Relaxed point defects in AgGeLiBeS4 (I-4)

Each is one defect in a periodic cell, named by the atoms that it adds and removes. Nearby atoms may have rearranged, and its site needn't be the most stable one. Unless it was free, the lattice is the bulk crystal's, which may come from another functional.

Ga in place of one Ge atom (Ag6Be6GaGe5Li6S24, charge +1), loosely relaxed in r2SCAN:
48
Lattice="-8.4057 2.8019 -4.8579 -2.8019 8.4057 4.8579 2.8019 8.4057 -4.8579" pbc="T T T"
Ag -5.621 11.184 -9.67
Li -5.605 8.391 -7.284
S -4.114 10.039 -6.316
S -7.017 6.738 -6.16
S -7.317 11.983 -5.746
Ge -5.598 5.582 -4.892
Ag -2.737 8.519 -4.864
Ga -5.145 11.314 -4.886
Ge -0.006 11.215 -4.831
S -7.152 10.453 -4.256
S -6.668 4.141 -3.573
S -4.428 7.019 -3.631
S 1.119 7.007 -3.49
S -1.131 9.848 -3.462
S -4.278 12.706 -3.458
S -6.694 15.406 -3.548
Li -8.335 5.592 -2.644
Be -5.487 2.734 -2.481
Li -2.852 5.526 -2.52
Be -0.133 8.305 -2.437
Li -8.462 11.296 -2.374
Be -5.527 14.046 -2.422
Be 0.019 14.014 -2.385
Li -2.773 16.795 -2.368
Li -2.781 11.206 -2.309
Be -5.332 7.91 -2.056
S -7.102 7.235 -1.42
S -1.565 7.214 -1.37
S -6.986 12.904 -1.373
S -1.402 1.666 -1.266
S -4.203 3.932 -1.301
S -4.272 9.47 -1.298
S -9.775 9.56 -1.301
S -1.376 12.899 -1.274
S -4.196 15.187 -1.249
Ag -0.117 5.56 -0.078
Ag -5.57 5.735 -0.08
Ag -5.587 11.28 -0.069
Ge -8.388 8.425 0.017
Ge -2.822 8.395 0.045
Ge -2.795 14.024 0.025
Ag -0.038 11.282 0.065
S -7.14 9.777 1.253
S -1.703 9.812 1.335
S -3.939 12.593 1.302
S -1.664 4.185 1.368
S -3.937 6.99 1.356
Be -2.835 11.209 2.452

Ga in place of one Ge atom (Ag16Be16GaGe15Li16S64, charge -1), relaxed in r2SCAN:
128
Lattice="0 -11.2075 -9.7158 -11.2075 0 -9.7158 11.2075 0 -9.7158" pbc="T T T"
Li -0.023 -8.438 -26.706
S -1.411 -10.066 -25.651
Ag 2.769 -8.453 -24.273
Ag -2.761 -8.444 -24.333
Ge 0.002 -5.617 -24.285
S -4.457 -9.804 -22.972
S -1.133 -7.01 -22.968
S 1.145 -9.796 -22.928
Li 2.772 -11.187 -21.87
Li 8.404 -11.206 -21.854
Be -5.597 -8.411 -21.863
Be 0.052 -8.41 -21.867
S -7.005 -9.542 -20.753
S -1.405 -3.939 -20.75
S -1.389 -9.537 -20.745
S 4.202 -9.534 -20.742
S -4.198 -7.27 -20.749
S 1.408 -7.241 -20.71
Ag -5.584 -11.198 -19.465
Ge -8.408 -8.412 -19.426
Ge -2.796 -8.412 -19.433
Ge 2.812 -8.395 -19.418
Ge 8.392 -8.401 -19.433
Ag -0.012 -5.589 -19.43
Ge -2.802 -2.8 -19.424
S -9.534 -9.821 -18.119
S -3.937 -9.81 -18.112
S 1.668 -9.809 -18.119
S 7.233 -9.805 -18.149
S -7.263 -7.006 -18.119
S -1.668 -7.005 -18.109
S 3.955 -7.002 -18.096
S -3.946 -4.205 -18.116
S 1.675 -4.204 -18.117
S -1.678 -1.389 -18.114
Be 2.803 -11.205 -17
Be 8.404 -11.156 -16.992
Li -5.606 -8.412 -16.994
Li 0.002 -8.407 -17.007
Li 5.609 -8.41 -16.986
Be -8.408 -5.615 -16.999
Be -2.801 -5.599 -16.999
Be 2.807 -5.6 -16.995
Be 8.4 -5.611 -16.995
Li -5.601 -2.799 -16.991
Li 0.02 -2.774 -16.991
Li 5.594 -2.8 -16.99
Be 2.798 -0.052 -16.997
S -7.003 -10.078 -15.896
S -1.399 -10.073 -15.887
S 4.197 -10.07 -15.874
S -9.803 -6.754 -15.887
S 7.012 -6.753 -15.87
S -4.201 -6.741 -15.888
S 1.397 -6.741 -15.89
S -7.005 -4.472 -15.89
S -1.403 -4.461 -15.889
S 4.194 -4.458 -15.87
S -4.205 -1.134 -15.891
S 1.407 -1.143 -15.939
Ag -2.81 -8.418 -14.588
Ag 2.797 -8.399 -14.587
Ge -5.604 -5.608 -14.569
Ge -0.003 -5.598 -14.571
Ge 5.604 -5.605 -14.574
Ag -2.763 -2.762 -14.557
Ag 2.753 -2.768 -14.621
Ge -5.596 0 -14.567
Ga -0.002 -0.001 -14.571
Ge 5.593 -0.004 -14.57
S -4.469 -9.81 -13.256
S 1.136 -9.807 -13.26
S -6.749 -7.016 -13.273
S -1.143 -7.015 -13.271
S 4.469 -7.01 -13.258
S -10.067 -4.197 -13.269
S -4.458 -4.196 -13.275
S 1.132 -4.205 -13.254
S 6.737 -4.2 -13.257
S -6.74 -1.403 -13.255
S 4.455 -1.41 -13.26
S -1.142 -1.417 -13.21
Li -8.41 -5.613 -12.155
Li -2.799 -5.6 -12.156
Li 2.798 -5.604 -12.154
Li 8.409 -5.608 -12.154
Li -2.771 -0.027 -12.156
Be -5.608 -8.403 -12.147
Be -0.006 -8.405 -12.145
Be -11.205 -2.806 -12.144
Be -5.6 -2.811 -12.148
Be -0.05 -2.805 -12.15
Be 5.594 -2.802 -12.146
Li -8.406 -0.005 -12.138
S -1.404 -9.541 -11.025
S -4.201 -7.258 -11.047
S 1.403 -7.273 -11.036
S -7.004 -3.957 -11.046
S -1.407 -3.975 -10.994
S 4.2 -3.947 -11.028
S -9.805 -1.672 -11.027
S -4.2 -1.682 -11.028
S 1.394 -1.681 -11.03
S 7.005 -1.67 -11.038
Ag -5.602 -5.609 -9.731
Ag 0.015 -5.625 -9.713
Ag 5.609 -5.61 -9.735
Ge -8.391 -2.811 -9.719
Ge -2.809 -2.821 -9.703
Ge 2.798 -2.805 -9.713
Ag 0.003 -0.008 -9.743
Ag 5.588 -0.017 -9.746
Ag 11.205 -0.007 -9.719
S -1.676 -7.005 -8.4
S -3.956 -4.21 -8.381
S 1.666 -4.208 -8.391
S -7.236 -1.403 -8.436
S -1.67 -1.403 -8.403
S 3.937 -1.403 -8.395
Li -0.004 -2.805 -7.289
Be -2.805 -0.008 -7.284
S -1.397 -4.472 -6.173
S -4.199 -1.144 -6.16
S 1.401 -1.14 -6.17
Ag -2.798 -2.815 -4.873
Ag 2.809 -2.802 -4.873
Ge -0.001 -0.004 -4.855
S -1.14 -1.405 -3.544

Ga in place of one Ge atom (Ag16Be16GaGe15Li16S64, atomic moments summing to 0.8 μB), relaxed in r2SCAN:
128
Lattice="0 -11.2075 -9.7158 -11.2075 0 -9.7158 11.2075 0 -9.7158" pbc="T T T"
Li -0.019 -8.434 -26.712
S -1.415 -10.063 -25.649
Ag -2.77 -8.44 -24.332
Ag 2.769 -8.449 -24.25
Ge -0.001 -5.61 -24.282
S -4.458 -9.807 -22.979
S -1.134 -7.015 -22.975
S 1.142 -9.804 -22.928
Li 2.78 -11.193 -21.858
Be -5.598 -8.41 -21.864
Be 0.045 -8.409 -21.861
Be 5.602 -8.404 -21.858
Be 0.001 -2.804 -21.857
S -7.001 -9.548 -20.751
S -4.198 -7.267 -20.751
S -1.393 -9.537 -20.745
S 4.201 -9.536 -20.74
S 1.406 -7.241 -20.714
S -1.403 -3.941 -20.743
Ag -5.586 -11.205 -19.456
Ge -8.401 -8.413 -19.429
Ge -2.798 -8.407 -19.432
Ge 2.807 -8.397 -19.419
Ge 8.394 -8.404 -19.433
Ag -0.008 -5.593 -19.427
Ag 5.604 -5.61 -19.434
Ge -2.807 -2.804 -19.426
Ag -0.002 -0.011 -19.411
S -9.529 -9.817 -18.116
S -3.937 -9.81 -18.116
S 1.664 -9.813 -18.122
S 7.233 -9.805 -18.144
S -7.262 -7.007 -18.117
S -1.667 -7.003 -18.109
S 3.95 -7.005 -18.1
S -3.951 -4.208 -18.117
S 1.676 -4.205 -18.12
S -1.68 -1.399 -18.11
Be 8.401 -11.163 -16.998
Li -5.607 -8.415 -16.996
Li 0.001 -8.41 -17.006
Li 5.607 -8.406 -16.987
Be -8.407 -5.619 -16.996
Be -2.804 -5.598 -17
Be 2.805 -5.603 -16.997
Be 8.4 -5.609 -16.998
Li -5.606 -2.799 -16.996
Li 0.019 -2.786 -16.995
Li 5.596 -2.806 -16.988
Be 2.802 -0.049 -16.999
S -7.012 -10.077 -15.879
S -1.401 -10.072 -15.886
S 4.2 -10.071 -15.883
S -9.804 -6.76 -15.873
S -4.201 -6.746 -15.89
S 1.397 -6.745 -15.892
S 7.01 -6.748 -15.867
S -7.008 -4.47 -15.891
S -1.405 -4.459 -15.878
S 4.193 -4.463 -15.866
S -4.2 -1.136 -15.881
S 1.41 -1.149 -15.934
Ag -2.808 -8.415 -14.586
Ag 2.798 -8.405 -14.584
Ge -5.604 -5.608 -14.579
Ge 0.001 -5.606 -14.57
Ge 5.603 -5.606 -14.565
Ag 2.765 -2.77 -14.611
Ge -5.605 -0.003 -14.569
Ga -0.002 -0.005 -14.579
Ge 5.6 -0.005 -14.568
Ag -2.768 -2.767 -14.548
S -4.468 -9.81 -13.252
S 1.136 -9.809 -13.259
S -6.742 -7.013 -13.273
S -1.144 -7.013 -13.263
S 4.465 -7.012 -13.255
S -10.068 -4.202 -13.259
S -4.466 -4.2 -13.276
S 1.132 -4.201 -13.261
S 6.74 -4.2 -13.253
S -6.743 -1.406 -13.255
S 4.454 -1.407 -13.261
S -1.144 -1.417 -13.217
Li -8.404 -5.611 -12.151
Li -2.806 -5.604 -12.153
Li 2.795 -5.607 -12.154
Li 8.411 -5.606 -12.152
Li -2.779 -0.023 -12.153
Be -0.004 -8.41 -12.143
Be -5.603 -2.81 -12.144
Be -0.048 -2.81 -12.147
Be 5.594 -2.805 -12.145
Li -8.408 -0.005 -12.14
Li 8.406 -0.001 -12.137
S -1.399 -9.547 -11.017
S -4.204 -7.259 -11.038
S 1.403 -7.275 -11.031
S -7.002 -3.958 -11.038
S -1.408 -3.977 -10.999
S 4.198 -3.952 -11.032
S -9.807 -1.668 -11.02
S -4.199 -1.679 -11.029
S 1.394 -1.685 -11.03
S 7 -1.668 -11.033
Ag 0.011 -5.625 -9.712
Ag 5.605 -5.613 -9.738
Ge -8.391 -2.81 -9.72
Ge -2.807 -2.819 -9.706
Ge 2.796 -2.815 -9.715
Ag 0.001 -0.01 -9.747
Ag 5.586 -0.014 -9.736
S -1.675 -7.007 -8.401
S -3.954 -4.208 -8.384
S 1.663 -4.214 -8.389
S -7.236 -1.406 -8.43
S -1.668 -1.403 -8.406
S 3.931 -1.407 -8.4
Li -0.005 -2.804 -7.288
Be -2.804 -0.007 -7.284
Be 2.799 -0.001 -7.285
S -1.398 -4.473 -6.174
S -4.203 -1.145 -6.164
S 1.399 -1.144 -6.169
Ag -2.8 -2.813 -4.869
Ag 2.804 -2.807 -4.87
Ge -0.002 -0.005 -4.855
S -1.141 -1.406 -3.542
